Relaxed structures: In2C3N6

In In2C3N6, every N atom was replaced by P or As. Each began in the structure of In2C3N6, and the atoms and the lattice relaxed within its symmetry.

In2C3N6 (C2/m), relaxed in MS0 (VASP):
{"group": "C2/m", "cell": {"a": 13.542, "b": 3.661, "c": 5.185, "beta": 90.23}, "sites": [["C", "2a", 0, 0, 0], ["C", "4i", 0.1718, 0.5, 0.8869], ["In", "4i", 0.1362, 0, 0.4307], ["N", "4i", 0.006, 0, 0.7642], ["N", "4i", 0.1607, 0.5, 0.1139], ["N", "4i", 0.1883, 0.5, 0.6455]]}

In2C3P6 (Cmmm), unstable to distortion according to a learned potential, relaxed in PBEsol (Quantum ESPRESSO) (doubtful: it relaxed to a cell whose proportions differ from the given one's by over 8%):
{"group": "Cmmm", "cell": {"a": 3.449, "b": 19.409, "c": 6.413}, "sites": [["C", "2a", 0, 0, 0], ["C", "4i", 0, 0.3193, 0], ["In", "4j", 0, 0.1163, 0.5], ["P", "4k", 0, 0, 0.2547], ["P", "8n", 0, 0.2972, 0.2472]]}

In2C3P6 (Cmmm), unstable to distortion according to a learned potential, relaxed in MS0 (VASP):
{"group": "Cmmm", "cell": {"a": 3.802, "b": 19.179, "c": 6.356}, "sites": [["C", "2a", 0, 0, 0], ["C", "4i", 0, 0.3199, 0], ["In", "4j", 0, 0.117, 0.5], ["P", "4k", 0, 0, 0.2549], ["P", "8n", 0, 0.3051, 0.2513]]}
